Relaxed structures from a DFT study of the etch step (*O)SiCl3 + HF(g) → *OH + SiCl3F(g) (HF breaking the last Si-O back bond; once the site has reacted with 2 HCl) on amorphous SiO2 with 4.1 OH per nm²

They can include metastable forms, forms that only their symmetry keeps from distorting, and reference structures, such as a clean host or a free molecule. Many lattices were held, and may come from another functional. Learned potentials proposed many of the starting structures, and made any amorphous part.

A slab (3 Cl, 1 F, 14 H, 59 O and 29 Si atoms), relaxed in r2SCAN+rVV10 with the first 34 atoms held:
106
Lattice="12.0481 0 0 -0.1842 12.0409 0 0 0 27.5" pbc="T T F"
H 6.495 8.504 6
H 1.397 2.37 6.221
H 5.891 4.253 6.189
H 11.44 11.547 6.235
O 0.269 11.591 6.618
O 0.771 2.226 6.933
O 8.161 3.645 7.092
H 10.633 4.226 7.212
Si 6.606 3.958 7.436
Si 6.571 8.685 7.449
Si 0.771 0.764 7.654
O 7.192 10.182 7.743
H 2.94 4.14 7.884
Si 9.444 3.98 8.027
O 5.941 2.668 8.148
O 7.549 7.546 8.092
O 5.076 8.57 8.086
O 2.237 0.405 8.21
O 6.488 5.182 8.481
O 9.145 0.083 8.704
O 11.695 0.874 8.784
O 9.067 5.368 8.81
O 3.884 10.753 8.875
O 9.703 2.679 8.951
Si 7.654 6.183 8.968
Si 7.948 10.878 9
Si 3.326 0.06 9.347
Si 10.2 1.178 9.301
Si 4.285 9.267 9.312
O 8.806 9.659 9.647
O 2.968 8.441 9.835
O 6.863 11.426 10.101
O 5.329 9.28 10.562
O 2.308 11.819 10.685
Si 2.97 4.268 9.348
O 2.977 5.866 9.486
Si 5.35 2.51 9.642
O 4.475 1.152 9.656
O 4.342 3.712 10.004
O 1.747 3.562 10.18
O 7.341 6.463 10.528
Si 2.871 7.019 10.584
O 6.607 2.608 10.651
O 10.276 1.042 10.907
Si 9.216 9.519 11.218
O 1.452 6.787 11.337
O 10.75 9.936 11.442
O 4.172 7.028 11.563
Si 1.307 3.244 11.718
Si 7.108 11.55 11.712
O 11.742 3.079 11.763
O 9.004 8.022 11.76
O 9.062 3.158 11.86
Si 4.992 8.401 11.92
Si 10.394 2.221 12.017
Si 7.555 2.536 11.956
Si 7.684 7.107 11.966
O 8.268 10.498 12.087
Si 2.048 0.263 12.151
O 7.815 0.958 12.194
O 2.041 1.891 12.262
O 0.345 11.794 12.302
O 6.433 7.996 12.519
O 1.71 4.522 12.66
Si 11.611 10.442 12.701
O 5.82 11.328 12.67
Si 1.216 6.071 12.775
O 4.005 9.224 12.891
O 8.015 5.995 13.074
O 0.561 9.235 13.092
O 6.761 3.182 13.208
O 11.732 6.115 13.328
O 2.764 11.572 13.275
O 10.439 1.556 13.49
O 2.02 7.048 13.815
H 7.326 3.622 13.886
O 10.673 10.937 13.944
Si 3.423 10.263 13.986
H 6.057 1.923 14.101
Si 1.269 8.421 14.314
Si 5.818 11.673 14.289
Si 10.835 0.403 14.542
O 5.753 1.166 14.646
Si 8.317 6.001 14.669
Si 11.328 6.515 14.873
O 9.743 6.724 14.949
O 2.357 9.449 14.917
O 4.626 10.779 14.92
O 8.386 4.385 14.969
O 7.186 11.061 14.954
H 7.953 11.639 15.113
O 0.214 0.696 15.248
O 0.078 7.891 15.289
H 0.475 1.606 15.413
O 7.166 6.662 15.556
O 9.637 0.403 15.681
H 8.48 4.098 15.883
O 11.771 5.316 15.882
H 7.246 7.576 15.892
H 7.292 9.855 15.876
H 0.44 5.509 16.49
F 7.427 9.122 16.497
Si 9.553 0.922 17.216
Cl 10.349 2.795 17.305
Cl 7.61 1.012 17.734
Cl 10.385 11.739 18.446

A slab (3 Cl, 1 F, 14 H, 59 O and 29 Si atoms), relaxed in r2SCAN+rVV10 with the first 34 atoms held:
106
Lattice="12.0481 0 0 -0.1842 12.0409 0 0 0 27.5" pbc="T T F"
H 6.495 8.504 6
H 1.397 2.37 6.221
H 5.891 4.253 6.189
H 11.44 11.547 6.235
O 0.269 11.591 6.618
O 0.771 2.226 6.933
O 8.161 3.645 7.092
H 10.633 4.226 7.212
Si 6.606 3.958 7.436
Si 6.571 8.685 7.449
Si 0.771 0.764 7.654
O 7.192 10.182 7.743
H 2.94 4.14 7.884
Si 9.444 3.98 8.027
O 5.941 2.668 8.148
O 7.549 7.546 8.092
O 5.076 8.57 8.086
O 2.237 0.405 8.21
O 6.488 5.182 8.481
O 9.145 0.083 8.704
O 11.695 0.874 8.784
O 9.067 5.368 8.81
O 3.884 10.753 8.875
O 9.703 2.679 8.951
Si 7.654 6.183 8.968
Si 7.948 10.878 9
Si 3.326 0.06 9.347
Si 10.2 1.178 9.301
Si 4.285 9.267 9.312
O 8.806 9.659 9.647
O 2.968 8.441 9.835
O 6.863 11.426 10.101
O 5.329 9.28 10.562
O 2.308 11.819 10.685
Si 2.946 4.262 9.35
O 2.965 5.861 9.487
Si 5.347 2.519 9.647
O 4.484 1.148 9.66
O 4.32 3.706 10.002
O 1.719 3.553 10.178
O 7.365 6.467 10.535
Si 2.871 7.016 10.585
O 6.595 2.664 10.669
O 10.265 1.044 10.905
Si 9.271 9.537 11.198
O 1.461 6.784 11.349
O 10.814 9.931 11.397
O 4.186 7.023 11.552
Si 1.305 3.232 11.729
Si 7.143 11.543 11.704
O 11.739 3.046 11.82
O 9.029 8.052 11.76
O 9.05 3.156 11.907
Si 4.994 8.4 11.912
Si 10.376 2.199 12.04
Si 7.53 2.553 11.988
Si 7.706 7.142 11.958
O 8.356 10.548 12.064
Si 2.071 0.258 12.164
O 7.773 0.97 12.165
O 2.06 1.884 12.254
O 0.375 11.781 12.363
O 6.448 8.024 12.501
O 1.738 4.512 12.648
Si 11.631 10.417 12.699
O 5.918 11.211 12.716
Si 1.246 6.059 12.79
O 4.012 9.218 12.89
O 8.043 6.07 13.107
O 0.569 9.213 13.104
O 6.729 3.117 13.274
O 2.825 11.587 13.277
O 11.77 6.079 13.36
O 10.375 1.464 13.478
O 2.055 7.05 13.812
H 7.151 3.721 13.923
O 10.62 10.872 13.902
Si 3.446 10.26 13.991
H 6.406 1.647 14.299
Si 1.283 8.404 14.33
Si 6.02 11.398 14.349
Si 10.72 0.319 14.544
Si 8.299 6.158 14.705
O 6.424 0.851 14.862
Si 11.428 6.421 14.94
O 2.366 9.458 14.912
H 7.405 9.634 14.892
O 7.352 10.603 14.921
O 4.674 10.723 14.933
O 9.827 6.509 15.07
O 7.85 4.703 15.273
O 7.363 7.375 15.273
O 0.093 7.86 15.293
O 0.023 0.552 15.378
H 8.5 11.459 15.351
O 9.378 0.165 15.6
H 8.489 4.14 15.751
H 0.085 1.362 15.898
O 0.015 5.339 15.947
H 11.582 4.525 16.15
H 7.192 7.384 16.219
Cl 10.129 2.783 16.336
Si 9.062 0.787 17.233
F 8.108 11.447 17.558
Cl 7.511 2.009 17.739
Cl 10.632 0.558 18.505

A slab (3 Cl, 1 F, 14 H, 59 O and 29 Si atoms), relaxed in r2SCAN+rVV10 with the first 34 atoms held:
106
Lattice="12.0481 0 0 -0.1842 12.0409 0 0 0 27.5" pbc="T T F"
H 6.495 8.504 6
H 1.397 2.37 6.221
H 5.891 4.253 6.189
H 11.44 11.547 6.235
O 0.269 11.591 6.618
O 0.771 2.226 6.933
O 8.161 3.645 7.092
H 10.633 4.226 7.212
Si 6.606 3.958 7.436
Si 6.571 8.685 7.449
Si 0.771 0.764 7.654
O 7.192 10.182 7.743
H 2.94 4.14 7.884
Si 9.444 3.98 8.027
O 5.941 2.668 8.148
O 7.549 7.546 8.092
O 5.076 8.57 8.086
O 2.237 0.405 8.21
O 6.488 5.182 8.481
O 9.145 0.083 8.704
O 11.695 0.874 8.784
O 9.067 5.368 8.81
O 3.884 10.753 8.875
O 9.703 2.679 8.951
Si 7.654 6.183 8.968
Si 7.948 10.878 9
Si 3.326 0.06 9.347
Si 10.2 1.178 9.301
Si 4.285 9.267 9.312
O 8.806 9.659 9.647
O 2.968 8.441 9.835
O 6.863 11.426 10.101
O 5.329 9.28 10.562
O 2.308 11.819 10.685
Si 2.944 4.264 9.352
O 2.954 5.863 9.492
Si 5.347 2.52 9.647
O 4.482 1.15 9.661
O 4.32 3.709 10.001
O 1.719 3.557 10.184
O 7.359 6.47 10.533
Si 2.863 7.018 10.589
O 6.595 2.666 10.668
O 10.267 1.043 10.904
Si 9.272 9.537 11.198
O 1.457 6.791 11.362
O 10.817 9.925 11.399
O 4.18 7.024 11.555
Si 1.303 3.236 11.734
Si 7.147 11.543 11.705
O 11.738 3.048 11.821
O 9.023 8.053 11.762
O 9.051 3.154 11.907
Si 4.992 8.4 11.91
Si 10.377 2.197 12.042
Si 7.53 2.554 11.987
Si 7.705 7.137 11.957
O 8.364 10.554 12.062
Si 2.073 0.261 12.164
O 7.771 0.971 12.163
O 2.062 1.888 12.257
O 0.377 11.784 12.363
O 6.439 8.009 12.509
O 1.727 4.517 12.658
Si 11.632 10.421 12.699
O 5.93 11.2 12.723
Si 1.237 6.065 12.803
O 4.014 9.215 12.894
O 8.042 6.053 13.095
O 0.582 9.223 13.099
O 6.729 3.123 13.271
O 2.831 11.591 13.275
O 11.764 6.092 13.378
O 10.384 1.461 13.477
O 2.05 7.053 13.827
H 7.161 3.718 13.921
O 10.623 10.873 13.903
Si 3.452 10.266 13.991
H 6.401 1.637 14.299
Si 1.285 8.417 14.332
Si 6.04 11.386 14.358
Si 10.723 0.319 14.55
Si 8.289 6.186 14.698
O 6.45 0.842 14.86
Si 11.404 6.463 14.948
O 2.377 9.461 14.916
O 7.369 10.597 14.936
O 4.685 10.717 14.934
H 7.416 9.63 15.008
O 9.803 6.583 15.051
O 7.828 4.726 15.245
O 7.401 7.412 15.32
O 0.088 7.892 15.295
O 0.029 0.545 15.381
H 8.506 11.475 15.375
H 6.473 7.229 15.494
O 9.381 0.186 15.604
H 8.395 4.201 15.836
H 0.086 1.34 15.924
O -0.036 5.388 15.979
H 11.528 4.579 16.19
Cl 10.142 2.794 16.306
Si 9.032 0.88 17.212
F 8.018 11.576 17.537
Cl 7.496 2.15 17.684
Cl 10.562 0.614 18.528

A slab (3 Cl, 1 F, 14 H, 59 O and 29 Si atoms), relaxed in r2SCAN+rVV10 with the first 34 atoms held:
106
Lattice="12.0481 0 0 -0.1842 12.0409 0 0 0 27.5" pbc="T T F"
H 6.495 8.504 6
H 1.397 2.37 6.221
H 5.891 4.253 6.189
H 11.44 11.547 6.235
O 0.269 11.591 6.618
O 0.771 2.226 6.933
O 8.161 3.645 7.092
H 10.633 4.226 7.212
Si 6.606 3.958 7.436
Si 6.571 8.685 7.449
Si 0.771 0.764 7.654
O 7.192 10.182 7.743
H 2.94 4.14 7.884
Si 9.444 3.98 8.027
O 5.941 2.668 8.148
O 7.549 7.546 8.092
O 5.076 8.57 8.086
O 2.237 0.405 8.21
O 6.488 5.182 8.481
O 9.145 0.083 8.704
O 11.695 0.874 8.784
O 9.067 5.368 8.81
O 3.884 10.753 8.875
O 9.703 2.679 8.951
Si 7.654 6.183 8.968
Si 7.948 10.878 9
Si 3.326 0.06 9.347
Si 10.2 1.178 9.301
Si 4.285 9.267 9.312
O 8.806 9.659 9.647
O 2.968 8.441 9.835
O 6.863 11.426 10.101
O 5.329 9.28 10.562
O 2.308 11.819 10.685
Si 2.963 4.265 9.347
O 2.985 5.865 9.478
Si 5.352 2.512 9.646
O 4.481 1.149 9.657
O 4.334 3.708 10.004
O 1.734 3.57 10.176
O 7.336 6.468 10.528
Si 2.869 7.015 10.575
O 6.603 2.637 10.66
O 10.266 1.039 10.904
Si 9.244 9.528 11.208
O 1.448 6.781 11.321
O 10.779 9.931 11.423
O 4.17 7.025 11.56
Si 1.297 3.238 11.715
Si 7.121 11.537 11.717
O 11.733 3.071 11.766
O 9.005 8.033 11.758
O 9.056 3.15 11.889
Si 4.979 8.405 11.913
Si 10.39 2.2 12.035
Si 7.545 2.537 11.973
Si 7.682 7.127 11.952
O 8.304 10.507 12.079
Si 2.048 0.264 12.153
O 7.788 0.956 12.176
O 2.048 1.892 12.246
O 0.356 11.786 12.318
O 6.42 7.997 12.523
O 1.708 4.518 12.654
Si 11.601 10.448 12.713
O 5.885 11.241 12.728
Si 1.218 6.067 12.759
O 3.994 9.215 12.894
O 8.009 6.025 13.082
O 0.536 9.225 13.11
O 6.736 3.14 13.24
O 11.731 6.099 13.312
O 2.781 11.582 13.277
O 10.445 1.528 13.489
O 2.02 7.049 13.795
H 7.227 3.659 13.909
O 10.638 10.922 13.926
Si 3.414 10.264 13.987
H 6.296 1.714 14.236
Si 1.254 8.407 14.318
Si 5.948 11.473 14.369
Si 10.688 0.373 14.605
Si 8.289 6.167 14.672
O 6.163 0.957 14.835
Si 11.365 6.456 14.876
O 2.341 9.447 14.914
O 4.62 10.733 14.94
O 9.777 6.676 14.999
H 7.367 9.789 14.955
O 7.262 10.747 15.013
O 8 4.64 15.173
O 0.026 0.829 15.33
H 6.389 7.175 15.276
O 0.084 7.842 15.301
O 7.339 7.293 15.365
H 8.56 11.777 15.522
H 11.909 4.375 15.56
O 9.499 0.339 15.686
O 11.876 5.284 15.87
H 8.297 4.31 16.027
H 0.209 0.438 16.189
Cl 9.904 3.066 17.466
F 7.943 0.887 17.953
Si 9.267 1.474 18.556
Cl 10.706 0.069 18.671
Cl 8.834 2.123 20.417

A slab (3 Cl, 1 F, 14 H, 59 O and 29 Si atoms), relaxed in r2SCAN+rVV10 with the first 34 atoms held:
106
Lattice="12.0481 0 0 -0.1842 12.0409 0 0 0 27.5" pbc="T T F"
H 6.495 8.504 6
H 1.397 2.37 6.221
H 5.891 4.253 6.189
H 11.44 11.547 6.235
O 0.269 11.591 6.618
O 0.771 2.226 6.933
O 8.161 3.645 7.092
H 10.633 4.226 7.212
Si 6.606 3.958 7.436
Si 6.571 8.685 7.449
Si 0.771 0.764 7.654
O 7.192 10.182 7.743
H 2.94 4.14 7.884
Si 9.444 3.98 8.027
O 5.941 2.668 8.148
O 7.549 7.546 8.092
O 5.076 8.57 8.086
O 2.237 0.405 8.21
O 6.488 5.182 8.481
O 9.145 0.083 8.704
O 11.695 0.874 8.784
O 9.067 5.368 8.81
O 3.884 10.753 8.875
O 9.703 2.679 8.951
Si 7.654 6.183 8.968
Si 7.948 10.878 9
Si 3.326 0.06 9.347
Si 10.2 1.178 9.301
Si 4.285 9.267 9.312
O 8.806 9.659 9.647
O 2.968 8.441 9.835
O 6.863 11.426 10.101
O 5.329 9.28 10.562
O 2.308 11.819 10.685
Si 2.962 4.266 9.347
O 2.986 5.865 9.479
Si 5.351 2.512 9.646
O 4.481 1.149 9.657
O 4.331 3.706 10.004
O 1.732 3.574 10.177
O 7.339 6.468 10.529
Si 2.87 7.015 10.576
O 6.603 2.64 10.661
O 10.266 1.038 10.904
Si 9.248 9.528 11.207
O 1.449 6.782 11.322
O 10.785 9.927 11.417
O 4.169 7.027 11.563
Si 1.295 3.239 11.716
Si 7.124 11.537 11.716
O 11.732 3.069 11.77
O 9.006 8.035 11.76
O 9.056 3.149 11.89
Si 4.979 8.407 11.913
Si 10.389 2.197 12.037
Si 7.544 2.538 11.974
Si 7.683 7.129 11.953
O 8.311 10.512 12.078
Si 2.049 0.267 12.152
O 7.786 0.958 12.175
O 2.049 1.894 12.245
O 0.355 11.791 12.313
O 6.421 8.001 12.522
O 1.704 4.519 12.657
Si 11.607 10.447 12.705
O 5.891 11.237 12.729
Si 1.216 6.069 12.761
O 3.994 9.219 12.893
O 8.007 6.029 13.086
O 0.551 9.231 13.1
O 6.736 3.141 13.241
O 11.729 6.105 13.312
O 2.78 11.584 13.277
O 10.441 1.522 13.489
O 2.019 7.05 13.797
H 7.224 3.662 13.91
O 10.642 10.915 13.919
Si 3.416 10.268 13.987
H 6.308 1.706 14.24
Si 1.258 8.413 14.314
Si 5.957 11.465 14.371
Si 10.694 0.365 14.601
Si 8.286 6.176 14.676
O 6.19 0.949 14.84
Si 11.365 6.468 14.876
O 2.345 9.449 14.915
O 4.622 10.736 14.94
O 9.775 6.678 15.003
H 7.361 9.771 14.967
O 7.267 10.731 15.015
O 7.988 4.652 15.183
O 0.037 0.818 15.319
H 6.388 7.18 15.295
O 0.078 7.859 15.292
O 7.339 7.308 15.365
H 8.573 11.766 15.53
H 11.904 4.391 15.578
O 9.514 0.325 15.691
O 11.89 5.306 15.874
H 8.287 4.323 16.037
H 0.214 0.436 16.183
Cl 9.955 3.063 17.435
F 8.04 0.874 18.028
Cl 10.836 0.088 18.645
Si 9.379 1.481 18.57
Cl 9.019 2.149 20.439

A slab (3 Cl, 1 F, 14 H, 59 O and 29 Si atoms), relaxed in r2SCAN+rVV10 with the first 34 atoms held:
106
Lattice="12.0481 0 0 -0.1842 12.0409 0 0 0 27.5" pbc="T T F"
H 6.495 8.504 6
H 1.397 2.37 6.221
H 5.891 4.253 6.189
H 11.44 11.547 6.235
O 0.269 11.591 6.618
O 0.771 2.226 6.933
O 8.161 3.645 7.092
H 10.633 4.226 7.212
Si 6.606 3.958 7.436
Si 6.571 8.685 7.449
Si 0.771 0.764 7.654
O 7.192 10.182 7.743
H 2.94 4.14 7.884
Si 9.444 3.98 8.027
O 5.941 2.668 8.148
O 7.549 7.546 8.092
O 5.076 8.57 8.086
O 2.237 0.405 8.21
O 6.488 5.182 8.481
O 9.145 0.083 8.704
O 11.695 0.874 8.784
O 9.067 5.368 8.81
O 3.884 10.753 8.875
O 9.703 2.679 8.951
Si 7.654 6.183 8.968
Si 7.948 10.878 9
Si 3.326 0.06 9.347
Si 10.2 1.178 9.301
Si 4.285 9.267 9.312
O 8.806 9.659 9.647
O 2.968 8.441 9.835
O 6.863 11.426 10.101
O 5.329 9.28 10.562
O 2.308 11.819 10.685
Si 2.968 4.269 9.349
O 2.982 5.868 9.485
Si 5.35 2.51 9.643
O 4.476 1.151 9.657
O 4.34 3.711 10.004
O 1.744 3.572 10.183
O 7.335 6.468 10.526
Si 2.872 7.019 10.583
O 6.604 2.613 10.656
O 10.279 1.041 10.906
Si 9.219 9.515 11.215
O 1.454 6.788 11.337
O 10.755 9.931 11.434
O 4.173 7.028 11.565
Si 1.308 3.248 11.723
Si 7.113 11.547 11.712
O 11.744 3.078 11.765
O 9.003 8.02 11.757
O 9.065 3.154 11.86
Si 4.992 8.401 11.919
Si 10.398 2.218 12.019
Si 7.557 2.534 11.957
Si 7.679 7.108 11.964
Si 2.048 0.268 12.15
O 8.276 10.498 12.086
O 7.818 0.955 12.187
O 2.049 1.894 12.252
O 0.348 11.79 12.306
O 6.432 8.002 12.519
O 1.711 4.525 12.665
Si 11.613 10.435 12.693
O 5.835 11.318 12.684
Si 1.221 6.075 12.777
O 4.002 9.226 12.889
O 8 5.992 13.067
O 0.564 9.23 13.086
O 6.773 3.17 13.221
O 11.744 6.123 13.34
O 2.765 11.581 13.28
O 10.443 1.543 13.487
O 2.032 7.05 13.816
H 7.352 3.607 13.89
O 10.675 10.926 13.94
Si 3.426 10.267 13.981
H 6.119 1.89 14.137
Si 1.27 8.418 14.311
Si 5.852 11.637 14.308
Si 10.838 0.398 14.538
O 5.862 1.131 14.703
Si 8.325 5.995 14.658
O 8.462 4.382 14.928
Si 11.302 6.529 14.876
O 9.722 6.784 14.921
O 2.346 9.465 14.914
O 4.627 10.774 14.923
O 7.202 10.972 14.961
H 7.97 11.544 15.134
O 0.197 0.832 15.213
O 0.084 7.89 15.289
O 7.158 6.607 15.559
O 9.645 0.383 15.684
H 0.64 0.227 15.813
H 8.693 4.068 15.809
O 11.605 5.328 15.923
H 7.221 7.514 15.919
H 7.262 9.784 15.915
H 0.464 5.114 16.152
F 7.363 9.058 16.55
Si 9.603 0.831 17.243
Cl 10.1 2.793 17.408
Cl 7.741 0.536 17.934
Cl 10.751 11.774 18.299

A slab (3 Cl, 1 F, 14 H, 59 O and 29 Si atoms), relaxed in r2SCAN+rVV10 with the first 34 atoms held:
106
Lattice="12.0481 0 0 -0.1842 12.0409 0 0 0 27.5" pbc="T T F"
H 6.495 8.504 6
H 1.397 2.37 6.221
H 5.891 4.253 6.189
H 11.44 11.547 6.235
O 0.269 11.591 6.618
O 0.771 2.226 6.933
O 8.161 3.645 7.092
H 10.633 4.226 7.212
Si 6.606 3.958 7.436
Si 6.571 8.685 7.449
Si 0.771 0.764 7.654
O 7.192 10.182 7.743
H 2.94 4.14 7.884
Si 9.444 3.98 8.027
O 5.941 2.668 8.148
O 7.549 7.546 8.092
O 5.076 8.57 8.086
O 2.237 0.405 8.21
O 6.488 5.182 8.481
O 9.145 0.083 8.704
O 11.695 0.874 8.784
O 9.067 5.368 8.81
O 3.884 10.753 8.875
O 9.703 2.679 8.951
Si 7.654 6.183 8.968
Si 7.948 10.878 9
Si 3.326 0.06 9.347
Si 10.2 1.178 9.301
Si 4.285 9.267 9.312
O 8.806 9.659 9.647
O 2.968 8.441 9.835
O 6.863 11.426 10.101
O 5.329 9.28 10.562
O 2.308 11.819 10.685
Si 2.961 4.271 9.349
O 2.981 5.869 9.491
Si 5.347 2.513 9.642
O 4.477 1.15 9.657
O 4.332 3.709 10.003
O 1.734 3.578 10.183
O 7.337 6.471 10.525
Si 2.872 7.022 10.588
O 6.596 2.626 10.659
O 10.285 1.044 10.906
Si 9.229 9.514 11.212
O 1.454 6.793 11.343
O 10.768 9.923 11.423
O 4.17 7.036 11.573
Si 1.302 3.253 11.725
Si 7.127 11.547 11.71
O 11.739 3.081 11.778
O 9.007 8.021 11.758
O 9.063 3.158 11.855
Si 4.995 8.406 11.923
Si 10.392 2.219 12.022
Si 7.556 2.537 11.954
Si 7.684 7.109 11.964
Si 2.048 0.273 12.148
O 8.297 10.506 12.082
O 7.827 0.959 12.162
O 2.045 1.898 12.246
O 0.35 11.793 12.307
O 6.436 8.003 12.521
O 1.712 4.529 12.666
Si 11.619 10.433 12.685
O 5.87 11.308 12.709
Si 1.224 6.08 12.783
O 4.016 9.24 12.895
O 8.003 5.989 13.063
O 0.575 9.233 13.081
O 6.778 3.151 13.234
O 11.748 6.128 13.348
O 2.772 11.595 13.279
O 10.426 1.534 13.486
O 2.036 7.056 13.821
H 7.376 3.585 13.888
O 10.671 10.915 13.928
Si 3.434 10.284 13.983
H 6.251 1.817 14.195
Si 1.277 8.427 14.311
Si 5.925 11.564 14.342
Si 10.82 0.385 14.534
Si 8.354 5.951 14.648
O 6.135 1.053 14.797
O 8.564 4.337 14.861
Si 11.301 6.541 14.88
O 9.72 6.795 14.913
O 2.353 9.477 14.912
O 4.627 10.797 14.933
O 7.216 10.771 14.976
H 8.015 11.301 15.138
O 0.173 0.83 15.214
O 0.084 7.904 15.287
O 7.174 6.467 15.592
O 9.624 0.333 15.676
H 8.776 4.005 15.741
H 0.586 0.252 15.861
O 11.596 5.345 15.935
H 7.177 7.369 15.967
H 7.168 9.621 15.976
H 0.453 5.135 16.177
F 7.199 8.905 16.629
Si 9.574 0.733 17.246
Cl 9.952 2.718 17.472
Cl 7.756 0.292 17.971
Cl 10.814 11.736 18.248

A slab (3 Cl, 1 F, 14 H, 59 O and 29 Si atoms), relaxed in r2SCAN+rVV10 with the first 34 atoms held:
106
Lattice="12.0481 0 0 -0.1842 12.0409 0 0 0 27.5" pbc="T T F"
H 6.495 8.504 6
H 1.397 2.37 6.221
H 5.891 4.253 6.189
H 11.44 11.547 6.235
O 0.269 11.591 6.618
O 0.771 2.226 6.933
O 8.161 3.645 7.092
H 10.633 4.226 7.212
Si 6.606 3.958 7.436
Si 6.571 8.685 7.449
Si 0.771 0.764 7.654
O 7.192 10.182 7.743
H 2.94 4.14 7.884
Si 9.444 3.98 8.027
O 5.941 2.668 8.148
O 7.549 7.546 8.092
O 5.076 8.57 8.086
O 2.237 0.405 8.21
O 6.488 5.182 8.481
O 9.145 0.083 8.704
O 11.695 0.874 8.784
O 9.067 5.368 8.81
O 3.884 10.753 8.875
O 9.703 2.679 8.951
Si 7.654 6.183 8.968
Si 7.948 10.878 9
Si 3.326 0.06 9.347
Si 10.2 1.178 9.301
Si 4.285 9.267 9.312
O 8.806 9.659 9.647
O 2.968 8.441 9.835
O 6.863 11.426 10.101
O 5.329 9.28 10.562
O 2.308 11.819 10.685
Si 2.952 4.267 9.35
O 2.99 5.866 9.494
Si 5.349 2.515 9.649
O 4.485 1.146 9.657
O 4.319 3.7 10.003
O 1.714 3.583 10.178
O 7.332 6.47 10.529
Si 2.876 7.021 10.587
O 6.584 2.659 10.685
O 10.273 1.05 10.906
Si 9.253 9.509 11.202
O 1.458 6.793 11.339
O 10.796 9.89 11.408
O 4.173 7.045 11.578
Si 1.284 3.251 11.722
Si 7.144 11.53 11.707
O 11.721 3.08 11.794
O 9.009 8.019 11.757
O 9.043 3.152 11.906
Si 4.986 8.421 11.924
Si 10.376 2.206 12.044
Si 7.532 2.529 11.994
Si 7.678 7.123 11.959
Si 2.03 0.272 12.143
O 7.804 0.95 12.139
O 8.335 10.511 12.071
O 2.028 1.896 12.237
O 0.338 11.779 12.286
O 6.439 8.036 12.52
O 1.72 4.524 12.657
Si 11.621 10.418 12.686
O 5.917 11.217 12.724
Si 1.238 6.075 12.777
O 4.022 9.25 12.913
O 7.975 6.024 13.093
O 0.58 9.221 13.089
O 6.752 3.049 13.312
O 11.764 6.116 13.345
O 2.754 11.599 13.273
O 10.414 1.501 13.494
O 2.053 7.051 13.814
H 7.238 3.616 13.949
O 10.659 10.888 13.912
Si 3.418 10.303 13.989
Si 1.286 8.417 14.317
H 6.593 1.492 14.388
Si 6.051 11.3 14.369
H 7.05 9.312 14.467
Si 10.807 0.349 14.55
Si 8.294 6.131 14.681
O 6.68 0.687 14.931
Si 11.365 6.485 14.9
O 2.356 9.474 14.917
O 7.162 10.194 14.861
O 4.601 10.844 14.935
O 9.781 6.684 14.979
O 8.104 4.574 15.133
O 0.204 0.78 15.161
O 0.113 7.869 15.3
O 7.263 7.17 15.367
O 9.677 0.307 15.725
H 0.541 0.294 15.919
H 8.533 4.205 15.914
O 11.717 5.282 15.924
H 0.58 5.084 16.148
H 7.613 7.719 16.095
H 7.871 9.747 16.209
F 8.232 9.186 16.9
Si 9.562 0.76 17.256
Cl 9.824 2.784 17.404
Cl 7.776 0.259 18.023
Cl 10.859 11.929 18.34

A slab (3 Cl, 1 F, 14 H, 59 O and 29 Si atoms), relaxed in r2SCAN+rVV10 with the first 34 atoms held:
106
Lattice="12.0481 0 0 -0.1842 12.0409 0 0 0 27.5" pbc="T T F"
H 6.495 8.504 6
H 1.397 2.37 6.221
H 5.891 4.253 6.189
H 11.44 11.547 6.235
O 0.269 11.591 6.618
O 0.771 2.226 6.933
O 8.161 3.645 7.092
H 10.633 4.226 7.212
Si 6.606 3.958 7.436
Si 6.571 8.685 7.449
Si 0.771 0.764 7.654
O 7.192 10.182 7.743
H 2.94 4.14 7.884
Si 9.444 3.98 8.027
O 5.941 2.668 8.148
O 7.549 7.546 8.092
O 5.076 8.57 8.086
O 2.237 0.405 8.21
O 6.488 5.182 8.481
O 9.145 0.083 8.704
O 11.695 0.874 8.784
O 9.067 5.368 8.81
O 3.884 10.753 8.875
O 9.703 2.679 8.951
Si 7.654 6.183 8.968
Si 7.948 10.878 9
Si 3.326 0.06 9.347
Si 10.2 1.178 9.301
Si 4.285 9.267 9.312
O 8.806 9.659 9.647
O 2.968 8.441 9.835
O 6.863 11.426 10.101
O 5.329 9.28 10.562
O 2.308 11.819 10.685
Si 2.948 4.264 9.348
O 2.982 5.863 9.491
Si 5.347 2.516 9.647
O 4.484 1.147 9.658
O 4.316 3.7 10.003
O 1.712 3.567 10.17
O 7.342 6.464 10.534
Si 2.873 7.019 10.584
O 6.584 2.663 10.677
O 10.27 1.054 10.907
Si 9.251 9.517 11.204
O 1.456 6.789 11.335
O 10.792 9.897 11.416
O 4.171 7.04 11.573
Si 1.285 3.244 11.715
Si 7.14 11.535 11.708
O 11.72 3.079 11.802
O 9.008 8.027 11.76
O 9.036 3.162 11.901
Si 4.983 8.417 11.923
Si 10.368 2.213 12.043
Si 7.526 2.536 11.99
Si 7.682 7.125 11.963
Si 2.03 0.264 12.144
O 7.797 0.958 12.139
O 8.334 10.52 12.07
O 2.023 1.89 12.247
O 0.337 11.777 12.28
O 6.434 8.025 12.518
O 1.732 4.516 12.643
Si 11.618 10.423 12.695
O 5.912 11.222 12.722
Si 1.243 6.064 12.771
O 4.02 9.245 12.913
O 7.999 6.041 13.109
O 0.564 9.219 13.106
O 6.733 3.057 13.298
O 11.759 6.085 13.325
O 2.752 11.588 13.272
O 10.386 1.523 13.503
O 2.041 7.049 13.807
H 7.181 3.651 13.938
O 10.664 10.907 13.921
Si 3.413 10.293 13.994
Si 1.278 8.41 14.324
H 6.575 1.503 14.37
Si 6.043 11.309 14.367
Si 10.81 0.364 14.552
H 7.02 9.309 14.56
Si 8.303 6.147 14.698
O 6.656 0.704 14.922
Si 11.42 6.428 14.891
O 2.358 9.455 14.92
O 7.166 10.221 14.867
O 4.6 10.834 14.935
O 9.83 6.534 15.045
O 0.237 0.671 15.16
O 7.94 4.63 15.182
O 0.1 7.845 15.303
H 0.477 1.58 15.359
O 7.381 7.304 15.36
O 9.692 0.332 15.737
O -0.042 5.21 15.794
H 8.358 4.225 15.951
H 7.815 7.846 16.046
H 8.096 9.873 16.101
H 0.298 5.412 16.668
F 8.563 9.339 16.75
Si 9.56 0.786 17.267
Cl 9.817 2.827 17.353
Cl 7.748 0.325 18.001
Cl 10.815 12.003 18.417
